Relaxed structures from a DFT study of the coincidence interface of Ru(0001) with N-terminated wurtzite AlN(000-1)

They can include metastable forms and reference structures, such as a clean host or a free molecule. Learned potentials proposed many of the starting structures, and made any amorphous part.

A slab (Al36N36Ru45), relaxed in r2SCAN with the first 18 atoms held:
117
Lattice="8.1129 4.684 0 -8.1129 4.684 0 0 0 28.9026" pbc="T T F"
N -0.903 1.557 22.313
N -3.607 3.118 22.313
N 1.801 3.118 22.313
N -6.312 4.68 22.313
N -0.903 4.68 22.313
N 4.506 4.68 22.313
N -3.607 6.241 22.313
N 1.801 6.241 22.313
N -0.903 7.802 22.313
Al -0.002 3.118 22.902
Al -2.706 4.68 22.902
Al 2.703 4.68 22.902
Al -5.41 6.241 22.902
Al -0.002 6.241 22.902
Al 5.407 6.241 22.902
Al -2.706 7.802 22.902
Al 2.703 7.802 22.902
Al -0.002 9.364 22.902
Ru 0.459 2.316 6.707
Ru -2.241 2.357 6.707
Ru 3.168 2.357 6.707
Ru -6.312 4.68 6.733
Ru -3.632 4.682 6.707
Ru -0.903 4.68 6.733
Ru 1.777 4.682 6.707
Ru 4.506 4.68 6.733
Ru 7.186 4.682 6.707
Ru -2.245 7 6.707
Ru 0.463 7.041 6.707
Ru 3.163 7 6.707
Ru -0.903 1.557 8.767
Ru 1.828 1.555 8.77
Ru -4.975 3.877 8.77
Ru -2.267 3.923 8.77
Ru 0.434 3.877 8.77
Ru 3.142 3.923 8.77
Ru 5.842 3.877 8.77
Ru -3.607 6.241 8.767
Ru -0.876 6.239 8.77
Ru 1.801 6.241 8.767
Ru 4.532 6.239 8.77
Ru 0.438 8.607 8.77
Ru 0.443 2.286 10.887
Ru -2.207 2.358 10.887
Ru 3.201 2.358 10.887
Ru -6.312 4.68 10.895
Ru -3.649 4.711 10.887
Ru -0.903 4.68 10.895
Ru 1.76 4.711 10.887
Ru 4.506 4.68 10.895
Ru 7.169 4.711 10.887
Ru -2.262 6.97 10.887
Ru 0.497 7.042 10.887
Ru 3.147 6.97 10.887
Ru 2.109 1.586 12.928
Ru -5.088 3.618 12.928
Ru 0.32 3.618 12.928
Ru 5.729 3.618 12.928
Ru -2.434 4.151 12.928
Ru 2.974 4.151 12.928
Ru -0.595 6.27 12.928
Ru 4.814 6.27 12.928
Ru 0.27 8.835 12.928
N 2.683 1.555 14.966
N -5.402 3.137 14.966
N 0.006 3.137 14.966
N 5.415 3.137 14.966
N -2.694 4.664 14.966
N 2.715 4.664 14.966
N -0.021 6.239 14.966
N 5.387 6.239 14.966
N 0.01 9.348 14.966
Al -0.903 1.557 15.384
Al -3.607 6.241 15.384
Al 1.801 6.241 15.384
Al -3.607 3.118 15.465
Al 1.801 3.118 15.465
Al -6.312 4.68 15.471
Al -0.903 4.68 15.471
Al 4.506 4.68 15.471
Al -0.903 7.802 15.465
N -0.903 1.557 17.356
N -3.607 3.118 17.404
N 1.801 3.118 17.404
N -6.312 4.68 17.405
N -0.903 4.68 17.405
N 4.506 4.68 17.405
N -3.607 6.241 17.356
N 1.801 6.241 17.356
N -0.903 7.802 17.404
Al -2.699 1.558 17.904
Al -0.005 3.112 17.904
Al -2.71 4.686 17.904
Al 2.699 4.686 17.904
Al 8.107 4.686 17.904
Al -5.403 6.242 17.904
Al 0.006 6.242 17.904
Al -2.709 7.796 17.904
Al 2.7 7.796 17.904
N -0.004 3.115 19.846
N -2.708 4.683 19.846
N 2.7 4.683 19.846
N 8.109 4.683 19.846
N -5.406 6.241 19.846
N 0.003 6.241 19.846
N 5.411 6.241 19.846
N -2.708 7.799 19.846
N 2.701 7.799 19.846
Al -0.903 1.557 20.369
Al -3.607 3.118 20.358
Al 1.801 3.118 20.358
Al -6.312 4.68 20.358
Al -0.903 4.68 20.358
Al 4.506 4.68 20.358
Al -3.607 6.241 20.369
Al 1.801 6.241 20.369
Al -0.903 7.802 20.358

A slab (Al36N36Ru46), relaxed in r2SCAN with the first 18 atoms held:
118
Lattice="8.1129 4.684 0 -8.1129 4.684 0 0 0 28.9026" pbc="T T F"
N -0.902 1.559 22.313
N -3.606 3.121 22.313
N 1.802 3.121 22.313
N -6.311 4.682 22.313
N -0.902 4.682 22.313
N 4.507 4.682 22.313
N -3.606 6.243 22.313
N 1.802 6.243 22.313
N -0.902 7.805 22.313
Al -0.001 3.121 22.902
Al -2.705 4.682 22.902
Al 2.704 4.682 22.902
Al -5.409 6.243 22.902
Al -0.001 6.243 22.902
Al 5.408 6.243 22.902
Al -2.705 7.805 22.902
Al 2.704 7.805 22.902
Al -0.001 9.366 22.902
Ru 0.459 2.323 6.652
Ru 3.164 2.348 6.66
Ru -2.243 2.357 6.652
Ru -6.319 4.676 6.673
Ru -3.618 4.686 6.66
Ru -0.893 4.678 6.673
Ru 1.795 4.684 6.655
Ru 4.506 4.692 6.673
Ru 7.191 4.683 6.652
Ru -2.252 7.012 6.66
Ru 0.456 7.029 6.655
Ru 3.156 7.017 6.655
Ru -0.902 1.559 8.723
Ru 1.804 1.552 8.711
Ru -4.969 3.88 8.725
Ru -2.249 3.906 8.711
Ru 0.443 3.889 8.711
Ru 3.142 3.921 8.725
Ru 5.852 3.904 8.711
Ru -3.606 6.243 8.715
Ru -0.879 6.245 8.725
Ru 1.802 6.243 8.719
Ru 4.521 6.243 8.711
Ru 0.443 8.598 8.711
Ru 3.152 2.365 10.819
Ru -3.627 4.667 10.819
Ru 1.771 4.713 10.849
Ru -2.231 7.014 10.819
Ru 0.493 7.036 10.849
Ru 3.143 6.982 10.849
Ru -2.211 2.348 10.855
Ru 0.436 2.299 10.855
Ru -6.324 4.673 10.852
Ru -0.888 4.675 10.852
Ru 4.506 4.698 10.852
Ru 7.182 4.715 10.855
Ru -3.606 6.243 12.785
Ru 1.97 1.567 12.917
Ru -5.051 3.695 12.888
Ru 0.333 3.668 12.896
Ru 5.781 3.753 12.917
Ru -2.344 4.043 12.917
Ru 3.022 4.085 12.888
Ru -0.677 6.267 12.888
Ru 4.767 6.259 12.896
Ru 0.307 8.803 12.896
N -5.398 3.147 14.934
N 0.011 3.141 14.944
N 2.72 4.659 14.934
N -0.029 6.24 14.934
N 5.384 6.243 14.944
N 0.011 9.346 14.944
N 2.691 1.556 14.985
N 5.411 3.134 14.985
N -2.695 4.673 14.985
Al 1.802 6.243 15.341
Al -0.902 1.559 15.363
Al -3.611 3.12 15.458
Al 1.804 3.125 15.458
Al -6.311 4.676 15.464
Al -0.896 4.685 15.464
Al 4.502 4.686 15.464
Al -3.606 6.243 15.502
Al -0.899 7.801 15.458
N -0.902 1.559 17.344
N 1.802 6.243 17.333
N -3.608 3.12 17.399
N 1.802 3.123 17.399
N -6.312 4.68 17.401
N -0.9 4.682 17.401
N 4.506 4.684 17.401
N -3.606 6.243 17.407
N -0.9 7.804 17.399
Al -0.006 0.004 17.901
Al -2.697 1.561 17.901
Al 2.697 1.56 17.918
Al -0.003 3.113 17.901
Al 5.412 3.127 17.918
Al -2.702 4.676 17.918
Al 2.698 4.692 17.899
Al 0.011 6.244 17.899
Al 2.698 7.795 17.899
N -0.003 0.002 19.842
N -2.7 1.56 19.842
N -0.003 3.116 19.842
N 2.701 4.687 19.841
N 0.005 6.243 19.841
N 2.701 7.8 19.841
N -2.705 4.682 19.851
N -5.409 6.243 19.851
N -2.705 7.805 19.851
Al -0.902 1.559 20.37
Al -3.607 3.118 20.361
Al 1.801 3.123 20.361
Al -6.312 4.68 20.361
Al -0.899 4.682 20.361
Al 4.506 4.685 20.361
Al -3.606 6.243 20.369
Al 1.802 6.243 20.371
Al -0.9 7.805 20.361

A slab (Al36N36Ru48), relaxed in r2SCAN with the first 18 atoms held:
120
Lattice="8.1129 4.684 0 -8.1129 4.684 0 0 0 28.9026" pbc="T T F"
N -0.875 1.549 22.313
N -3.579 3.11 22.313
N 1.829 3.11 22.313
N -6.284 4.671 22.313
N -0.875 4.671 22.313
N 4.534 4.671 22.313
N -3.579 6.233 22.313
N 1.829 6.233 22.313
N -0.875 7.794 22.313
Al -2.678 1.549 22.902
Al -5.382 3.11 22.902
Al 0.026 3.11 22.902
Al -8.087 4.671 22.902
Al -2.678 4.671 22.902
Al 2.731 4.671 22.902
Al -5.382 6.233 22.902
Al 0.026 6.233 22.902
Al -2.678 7.794 22.902
Ru -0.875 1.549 6.54
Ru 1.825 1.547 6.548
Ru -4.931 3.896 6.548
Ru -2.224 3.888 6.548
Ru 0.478 3.896 6.548
Ru 3.185 3.888 6.548
Ru 5.887 3.896 6.548
Ru -3.579 6.233 6.54
Ru -0.88 6.231 6.548
Ru 1.829 6.233 6.54
Ru 4.529 6.231 6.548
Ru 0.481 8.572 6.548
Ru 0.468 0.766 8.604
Ru -3.579 3.11 8.605
Ru -0.869 3.104 8.604
Ru 1.829 3.11 8.605
Ru 4.539 3.104 8.604
Ru -4.929 5.461 8.604
Ru -2.236 5.45 8.604
Ru 0.48 5.461 8.604
Ru 3.173 5.45 8.604
Ru 5.888 5.461 8.604
Ru -0.875 7.794 8.605
Ru 1.835 7.788 8.604
Ru 1.806 1.528 10.736
Ru -4.938 3.921 10.736
Ru -2.198 3.881 10.736
Ru 0.471 3.921 10.736
Ru 3.211 3.881 10.736
Ru 5.879 3.921 10.736
Ru -0.898 6.212 10.736
Ru 4.511 6.212 10.736
Ru 0.506 8.565 10.736
Ru -0.875 1.549 10.765
Ru -3.579 6.233 10.765
Ru 1.829 6.233 10.765
Ru -3.579 3.11 12.706
Ru 1.829 3.11 12.706
Ru -0.875 7.794 12.706
Ru 0.414 0.641 12.831
Ru -0.734 3.119 12.831
Ru 4.675 3.119 12.831
Ru -2.29 5.325 12.831
Ru 3.119 5.325 12.831
Ru -5.01 5.57 12.831
Ru 0.398 5.57 12.831
Ru 5.807 5.57 12.831
Ru 1.971 7.803 12.831
N 0.011 3.107 14.932
N -8.082 4.686 14.932
N -2.673 4.686 14.932
N 2.735 4.686 14.932
N -5.372 6.221 14.932
N 0.037 6.221 14.932
N 5.446 6.221 14.932
N -2.693 7.791 14.932
N 2.715 7.791 14.932
Al -0.875 1.549 15.433
Al -6.284 4.671 15.425
Al -0.875 4.671 15.425
Al 4.534 4.671 15.425
Al -3.579 6.233 15.433
Al 1.829 6.233 15.433
Al -3.579 3.11 15.454
Al 1.829 3.11 15.454
Al -0.875 7.794 15.454
N -0.875 1.549 17.384
N -3.579 3.11 17.372
N 1.829 3.11 17.372
N -6.284 4.671 17.379
N -0.875 4.671 17.379
N 4.534 4.671 17.379
N -3.579 6.233 17.384
N 1.829 6.233 17.384
N -0.875 7.794 17.372
Al -2.676 1.545 17.904
Al -5.386 3.111 17.904
Al 0.022 3.111 17.904
Al -8.084 4.675 17.904
Al -2.675 4.675 17.904
Al 2.733 4.675 17.904
Al -5.381 6.229 17.904
Al 0.028 6.229 17.904
Al -2.682 7.795 17.904
N -2.679 1.55 19.84
N -5.381 3.11 19.84
N 0.028 3.11 19.84
N -8.087 4.67 19.84
N -2.679 4.67 19.84
N 2.73 4.67 19.84
N -5.383 6.234 19.84
N 0.025 6.234 19.84
N -2.676 7.794 19.84
Al -0.875 1.549 20.365
Al -3.579 3.11 20.369
Al 1.829 3.11 20.369
Al -6.284 4.671 20.365
Al -0.875 4.671 20.365
Al 4.534 4.671 20.365
Al -3.579 6.233 20.365
Al 1.829 6.233 20.365
Al -0.875 7.794 20.369

A slab (Al36N36Ru49), relaxed in r2SCAN with the first 18 atoms held:
121
Lattice="8.1129 4.684 0 -8.1129 4.684 0 0 0 28.9026" pbc="T T F"
N -0.901 1.564 22.313
N -3.605 3.126 22.313
N 1.804 3.126 22.313
N -6.309 4.687 22.313
N -0.901 4.687 22.313
N 4.508 4.687 22.313
N -3.605 6.248 22.313
N 1.804 6.248 22.313
N -0.901 7.81 22.313
Al 0.001 0.003 22.902
Al -2.703 1.564 22.902
Al 2.705 1.564 22.902
Al -5.408 3.126 22.902
Al 0.001 3.126 22.902
Al 5.409 3.126 22.902
Al -2.703 4.687 22.902
Al 2.705 4.687 22.902
Al 0.001 6.248 22.902
Ru 0.001 0.003 6.435
Ru -1.344 2.349 6.423
Ru 1.354 2.354 6.44
Ru 4.059 2.353 6.44
Ru -5.408 4.679 6.423
Ru -2.703 4.687 6.437
Ru 0.007 4.682 6.44
Ru 5.401 4.684 6.44
Ru -1.358 7.033 6.423
Ru 1.36 7.023 6.44
Ru 4.05 7.026 6.44
Ru 2.705 4.687 6.453
Ru -2.708 1.562 8.479
Ru 0.003 1.575 8.484
Ru 2.706 1.569 8.479
Ru -6.752 3.899 8.484
Ru -4.064 3.903 8.487
Ru -1.344 3.9 8.487
Ru 1.349 3.907 8.512
Ru 4.059 3.903 8.512
Ru 6.751 3.903 8.484
Ru 0.005 6.245 8.479
Ru -2.702 6.257 8.487
Ru 2.707 6.251 8.512
Ru 0.001 0.003 10.581
Ru -4.047 2.349 10.644
Ru -1.372 2.325 10.619
Ru 1.361 2.344 10.641
Ru -5.414 4.715 10.619
Ru -2.703 4.687 10.595
Ru -0.007 4.692 10.644
Ru 5.406 4.694 10.641
Ru -4.056 7.019 10.644
Ru -1.324 7.021 10.619
Ru 1.349 7.023 10.641
Ru 2.705 4.687 10.656
Ru -0.032 1.443 12.655
Ru -1.492 3.897 12.663
Ru -6.848 3.996 12.655
Ru -3.993 4.033 12.663
Ru -2.625 6.131 12.663
Ru -1.229 8.622 12.655
Ru 2.699 1.593 12.758
Ru 4.5 3.647 12.783
Ru 0.908 3.652 12.783
Ru 0.029 6.239 12.758
Ru 5.388 6.228 12.758
Ru 2.708 6.761 12.783
Ru 2.705 4.687 13.548
N 0.001 0.003 14.764
N -2.703 4.687 14.785
N 0.042 3.146 14.874
N 5.371 3.151 14.874
N 2.702 7.764 14.874
N -2.69 1.56 14.957
N -5.418 6.239 14.957
N -0.002 6.262 14.957
Al -0.891 1.577 15.378
Al -3.598 3.111 15.392
Al -6.303 4.673 15.378
Al -0.892 4.7 15.392
Al -3.621 6.249 15.392
Al -0.916 7.811 15.378
N 2.705 4.687 15.499
Al 1.782 3.052 15.561
Al 4.582 4.704 15.561
Al 1.751 6.304 15.561
N -0.884 1.566 17.331
N -3.607 3.135 17.346
N -6.316 4.671 17.331
N -0.908 4.68 17.346
N -3.595 6.245 17.346
N -0.911 7.823 17.331
N 1.777 3.07 17.466
N 4.57 4.691 17.466
N 1.769 6.299 17.466
Al 2.705 4.687 17.818
Al 0.001 0.003 17.892
Al -2.678 1.586 17.914
Al -5.403 3.143 17.93
Al -0.017 3.121 17.93
Al -2.703 4.687 17.898
Al -5.401 6.215 17.914
Al -0.031 6.259 17.914
Al -2.69 7.796 17.93
N 0.001 0.003 19.828
N -2.693 1.579 19.843
N -2.703 4.687 19.83
N 2.705 4.687 19.813
N -5.4 6.232 19.843
N -0.017 6.249 19.843
N -5.4 3.136 19.851
N -0.012 3.127 19.851
N -2.698 7.797 19.851
Al 1.809 3.129 20.342
Al 4.502 4.69 20.342
Al 1.804 6.242 20.342
Al -0.899 1.564 20.381
Al -3.601 3.13 20.379
Al -6.31 4.686 20.381
Al -0.906 4.688 20.379
Al -3.603 6.243 20.379
Al -0.901 7.811 20.381

A slab (Al36N36Ru47), relaxed in r2SCAN with the first 18 atoms held:
119
Lattice="8.1129 4.684 0 -8.1129 4.684 0 0 0 28.9026" pbc="T T F"
N -0.909 1.558 22.313
N -3.613 3.12 22.313
N 1.796 3.12 22.313
N -6.317 4.681 22.313
N -0.909 4.681 22.313
N 4.5 4.681 22.313
N -3.613 6.242 22.313
N 1.796 6.242 22.313
N -0.909 7.803 22.313
Al 2.697 1.558 22.902
Al -0.007 3.12 22.902
Al 5.401 3.12 22.902
Al -2.712 4.681 22.902
Al 2.697 4.681 22.902
Al 8.106 4.681 22.902
Al -0.007 6.242 22.902
Al 5.401 6.242 22.902
Al 2.697 7.803 22.902
Ru 0.451 0.787 6.607
Ru -3.614 3.111 6.612
Ru -0.908 3.123 6.609
Ru 1.803 3.123 6.612
Ru 4.494 3.116 6.602
Ru -4.961 5.451 6.607
Ru -2.258 5.459 6.609
Ru 0.44 5.46 6.609
Ru 3.147 5.468 6.602
Ru 5.858 5.458 6.602
Ru -0.916 7.808 6.612
Ru 1.784 7.805 6.607
Ru -2.268 2.324 8.666
Ru 0.449 2.346 8.67
Ru 3.146 2.343 8.656
Ru -6.317 4.681 8.669
Ru -3.609 4.672 8.67
Ru -0.909 4.681 8.667
Ru 1.813 4.682 8.666
Ru 4.5 4.681 8.669
Ru 7.202 4.677 8.656
Ru -2.27 7.037 8.666
Ru 0.434 7.024 8.67
Ru 3.152 7.023 8.656
Ru 0.436 0.807 10.785
Ru -3.614 3.102 10.812
Ru -0.924 3.102 10.781
Ru 1.811 3.127 10.812
Ru 4.474 3.154 10.812
Ru 5.835 5.422 10.812
Ru -4.936 5.453 10.785
Ru -2.268 5.483 10.781
Ru 0.466 5.457 10.781
Ru 3.19 5.467 10.812
Ru -0.923 7.813 10.812
Ru 1.774 7.783 10.785
Ru -6.317 4.681 12.746
Ru -0.909 4.681 12.752
Ru -2.348 2.163 12.854
Ru 3.073 2.205 12.887
Ru 0.361 2.452 12.87
Ru -3.474 4.696 12.87
Ru 1.991 4.693 12.854
Ru 7.358 4.683 12.887
Ru 0.387 6.895 12.87
Ru -2.37 7.186 12.854
Ru 3.069 7.154 12.887
N -2.7 1.585 14.916
N 2.668 4.678 14.916
N -2.694 7.78 14.916
N 2.702 1.571 14.965
N 0.004 3.108 14.952
N -2.727 4.677 14.952
N 8.092 4.678 14.965
N -0.003 6.258 14.952
N 2.706 7.793 14.965
Al 4.5 4.681 15.325
Al -0.913 1.561 15.444
Al -3.608 6.245 15.444
Al 1.795 6.237 15.444
Al -3.608 3.117 15.452
Al 1.795 3.125 15.452
Al -6.317 4.681 15.484
Al -0.909 4.681 15.472
Al -0.913 7.8 15.452
N 4.5 4.681 17.322
N -0.91 1.559 17.39
N -3.612 3.119 17.394
N 1.796 3.121 17.394
N -6.317 4.681 17.393
N -0.909 4.681 17.385
N -3.611 6.243 17.39
N 1.795 6.24 17.39
N -0.91 7.803 17.394
Al 2.701 1.564 17.912
Al -0.006 3.116 17.912
Al 5.395 3.129 17.892
Al -2.715 4.681 17.912
Al 2.708 4.681 17.892
Al 8.099 4.682 17.912
Al -0.005 6.245 17.912
Al 5.396 6.232 17.892
Al 2.7 7.797 17.912
N 2.697 1.557 19.846
N -0.008 3.121 19.846
N 5.398 3.124 19.837
N -2.71 4.681 19.846
N 2.703 4.681 19.837
N 8.106 4.681 19.846
N -0.008 6.241 19.846
N 5.399 6.237 19.837
N 2.696 7.804 19.846
Al -0.911 1.558 20.363
Al -3.612 3.117 20.362
Al 1.797 3.122 20.362
Al -6.317 4.681 20.369
Al -0.909 4.681 20.37
Al 4.5 4.681 20.37
Al -3.612 6.245 20.363
Al 1.797 6.24 20.363
Al -0.911 7.804 20.362

A slab (Al36N36Ru48), relaxed in r2SCAN with the first 18 atoms held:
120
Lattice="8.1129 4.684 0 -8.1129 4.684 0 0 0 28.9026" pbc="T T F"
N -0.878 1.532 22.313
N -3.582 3.093 22.313
N 1.826 3.093 22.313
N -6.287 4.654 22.313
N -0.878 4.654 22.313
N 4.531 4.654 22.313
N -3.582 6.216 22.313
N 1.826 6.216 22.313
N -0.878 7.777 22.313
Al 0.023 3.093 22.902
Al -2.681 4.654 22.902
Al 2.728 4.654 22.902
Al -5.385 6.216 22.902
Al 0.023 6.216 22.902
Al 5.432 6.216 22.902
Al -2.681 7.777 22.902
Al 2.728 7.777 22.902
Al 0.023 9.338 22.902
Ru -3.129 2.32 6.568
Ru -0.436 2.311 6.568
Ru 2.28 2.32 6.568
Ru -7.183 4.648 6.568
Ru -1.774 4.648 6.568
Ru 3.634 4.648 6.568
Ru -4.484 4.654 6.563
Ru 0.925 4.654 6.563
Ru 6.333 4.654 6.563
Ru -3.14 6.995 6.568
Ru -0.424 7.004 6.568
Ru 2.269 6.995 6.568
Ru -1.789 1.527 8.624
Ru 0.925 1.532 8.627
Ru -5.827 3.868 8.624
Ru -3.131 3.884 8.624
Ru -0.419 3.868 8.624
Ru 2.278 3.884 8.624
Ru 4.99 3.868 8.624
Ru -4.493 6.211 8.624
Ru -1.779 6.216 8.627
Ru 0.915 6.211 8.624
Ru 3.629 6.216 8.627
Ru -0.426 8.568 8.624
Ru -3.134 2.348 10.756
Ru -0.457 2.293 10.756
Ru 2.275 2.348 10.756
Ru -7.156 4.638 10.756
Ru -1.747 4.638 10.756
Ru 3.661 4.638 10.756
Ru -4.484 4.654 10.78
Ru 0.925 4.654 10.78
Ru 6.333 4.654 10.78
Ru -3.162 6.977 10.756
Ru -0.429 7.032 10.756
Ru 2.247 6.977 10.756
Ru -1.94 1.528 12.839
Ru 0.925 1.532 12.764
Ru -5.752 3.736 12.839
Ru -0.343 3.736 12.839
Ru 5.065 3.736 12.839
Ru -3.055 4.015 12.839
Ru 2.354 4.015 12.839
Ru -4.645 6.212 12.839
Ru -1.779 6.216 12.764
Ru 0.764 6.212 12.839
Ru 3.629 6.216 12.764
Ru -0.35 8.699 12.839
N 0.018 3.111 14.945
N -2.694 4.641 14.945
N 2.715 4.641 14.945
N -5.367 6.212 14.945
N 0.042 6.212 14.945
N 5.45 6.212 14.945
N -2.686 7.795 14.945
N 2.722 7.795 14.945
N 0.011 9.325 14.945
Al -0.871 1.534 15.439
Al -3.584 3.086 15.439
Al 1.825 3.086 15.439
Al -6.292 4.659 15.439
Al -0.883 4.659 15.439
Al 4.525 4.659 15.439
Al -3.576 6.218 15.439
Al 1.833 6.218 15.439
Al -0.88 7.77 15.439
N -0.872 1.532 17.382
N -3.585 3.087 17.382
N 1.824 3.087 17.382
N -6.29 4.66 17.382
N -0.882 4.66 17.382
N 4.527 4.66 17.382
N -3.576 6.216 17.382
N 1.833 6.216 17.382
N -0.881 7.771 17.382
Al 0.022 3.096 17.903
Al -2.683 4.652 17.903
Al 2.726 4.652 17.903
Al -5.382 6.215 17.903
Al 0.027 6.215 17.903
Al 5.435 6.215 17.903
Al -2.682 7.78 17.903
Al 2.726 7.78 17.903
Al 0.022 9.336 17.903
N 0.023 3.094 19.842
N -2.682 4.653 19.842
N 2.727 4.653 19.842
N -5.384 6.216 19.842
N 0.025 6.216 19.842
N 5.433 6.216 19.842
N -2.681 7.778 19.842
N 2.727 7.778 19.842
N 0.023 9.337 19.842
Al -0.877 1.532 20.364
Al -3.583 3.093 20.364
Al 1.826 3.093 20.364
Al -6.287 4.655 20.364
Al -0.878 4.655 20.364
Al 4.53 4.655 20.364
Al -3.582 6.216 20.364
Al 1.827 6.216 20.364
Al -0.878 7.777 20.364

A slab (Al36N36Ru48), relaxed in r2SCAN with the first 18 atoms held:
120
Lattice="8.1129 4.684 0 -8.1129 4.684 0 0 0 28.9026" pbc="T T F"
N 0.9 1.562 22.313
N -1.804 3.123 22.313
N 3.604 3.123 22.313
N -4.508 4.685 22.313
N 0.9 4.685 22.313
N 6.309 4.685 22.313
N -1.804 6.246 22.313
N 3.604 6.246 22.313
N 0.9 7.807 22.313
Al -0.001 0.001 22.902
Al -2.706 1.562 22.902
Al 2.703 1.562 22.902
Al -5.41 3.123 22.902
Al -0.001 3.123 22.902
Al 5.407 3.123 22.902
Al -2.706 4.685 22.902
Al 2.703 4.685 22.902
Al -0.001 6.246 22.902
Ru -0.903 1.562 6.566
Ru 1.796 1.556 6.571
Ru -4.962 3.912 6.571
Ru -2.247 3.903 6.571
Ru 0.446 3.912 6.571
Ru 3.162 3.903 6.571
Ru 5.855 3.912 6.571
Ru -3.607 6.246 6.566
Ru -0.908 6.24 6.571
Ru 1.802 6.246 6.566
Ru 4.5 6.24 6.571
Ru 0.458 8.587 6.571
Ru 0.441 0.775 8.627
Ru -3.607 3.123 8.63
Ru -0.893 3.119 8.627
Ru 1.802 3.123 8.63
Ru 4.515 3.119 8.627
Ru -4.96 5.476 8.627
Ru -2.264 5.459 8.627
Ru 0.448 5.476 8.627
Ru 3.145 5.459 8.627
Ru 5.857 5.476 8.627
Ru -0.903 7.807 8.63
Ru 1.811 7.803 8.627
Ru 1.769 1.546 10.759
Ru -0.903 1.562 10.783
Ru -4.957 3.94 10.759
Ru -2.225 3.884 10.759
Ru 0.452 3.94 10.759
Ru 3.184 3.884 10.759
Ru 5.86 3.94 10.759
Ru -3.607 6.246 10.783
Ru -0.935 6.23 10.759
Ru 1.802 6.246 10.783
Ru 4.474 6.23 10.759
Ru 0.479 8.568 10.759
Ru 0.365 0.644 12.841
Ru -3.607 3.123 12.767
Ru -0.742 3.119 12.841
Ru 1.802 3.123 12.767
Ru 4.667 3.119 12.841
Ru -2.339 5.328 12.841
Ru 3.07 5.328 12.841
Ru -5.036 5.607 12.841
Ru 0.372 5.607 12.841
Ru 5.781 5.607 12.841
Ru -0.903 7.807 12.767
Ru 1.963 7.803 12.841
N 0.004 0.019 14.947
N -0.02 3.119 14.947
N 5.389 3.119 14.947
N -2.7 4.703 14.947
N 2.709 4.703 14.947
N -5.397 6.232 14.947
N 0.011 6.232 14.947
N 5.42 6.232 14.947
N 2.685 7.803 14.947
Al 0.905 1.567 15.441
Al -1.811 3.125 15.441
Al 3.598 3.125 15.441
Al -4.507 4.678 15.441
Al 0.902 4.678 15.441
Al 6.31 4.678 15.441
Al -1.799 6.251 15.441
Al 3.61 6.251 15.441
Al 0.893 7.809 15.441
N 0.904 1.567 17.383
N -1.811 3.124 17.383
N 3.598 3.124 17.383
N -4.506 4.679 17.383
N 0.903 4.679 17.383
N 6.311 4.679 17.383
N -1.8 6.251 17.383
N 3.608 6.251 17.383
N 0.894 7.808 17.383
Al 0 0.004 17.904
Al -0.005 3.123 17.904
Al 5.404 3.123 17.904
Al -2.704 4.688 17.904
Al 2.704 4.688 17.904
Al -5.408 6.243 17.904
Al 0.001 6.243 17.904
Al 5.409 6.243 17.904
Al 2.7 7.807 17.904
N -0.001 0.002 19.842
N -2.705 1.561 19.842
N 2.704 1.561 19.842
N -0.003 3.123 19.842
N 5.406 3.123 19.842
N -2.705 4.686 19.842
N 2.703 4.686 19.842
N -0.001 6.245 19.842
N 2.702 7.807 19.842
Al 0.9 1.562 20.365
Al -1.805 3.123 20.365
Al 3.604 3.123 20.365
Al -4.508 4.684 20.365
Al 0.9 4.684 20.365
Al 6.309 4.684 20.365
Al -1.804 6.246 20.365
Al 3.605 6.246 20.365
Al 0.899 7.807 20.365
